Relaxed structures from a DFT study of gaseous Bi(NH2)3; name: triamidobismuth

They can include metastable forms and fragments. An ion may have rearranged or come apart. Learned potentials proposed many of the starting structures.

The neutral form of Bi(NH2)3 (1 Bi, 6 H and 3 N atoms, singlet), relaxed in ωB97X-D3(BJ):
10
pbc="F F F"
Bi -1.022 0.21 -0.352
N 0.203 -1.353 -1.099
H -0.275 -1.953 -1.762
H 0.486 -1.927 -0.311
N -0.524 -0.292 1.648
H -1.314 -0.238 2.281
H 0.175 0.371 1.968
N 0.585 1.59 -0.458
H 1.342 1.145 -0.969
H 0.344 2.445 -0.946

The cation of Bi(NH2)3 (1 Bi, 6 H and 3 N atoms, charge +1, doublet), relaxed in ωB97X-D3(BJ):
10
pbc="F F F"
Bi -1.106 0.531 -0.696
N -0.009 -1.395 -0.829
H 0.988 -1.384 -0.623
H -0.423 -2.292 -0.589
N -0.779 -0.171 1.274
H -1.386 -0.845 1.723
H 0.105 -0.07 1.757
N 0.658 1.572 -0.763
H 0.682 2.432 -1.293
H 1.27 1.621 0.039

The anion of Bi(NH2)3 (1 Bi, 6 H and 3 N atoms, charge -1, doublet), relaxed in ωB97X-D3(BJ):
10
pbc="F F F"
Bi 0.311 -0.328 -0.998
N 1.197 -1.864 0.503
H 0.731 -1.705 1.395
H 0.913 -2.8 0.22
N -1.436 1.171 -1.314
H -1.877 1.305 -0.406
H -2.149 0.727 -1.89
N 0.472 0.893 0.806
H 0.431 1.862 0.505
H 1.405 0.739 1.179
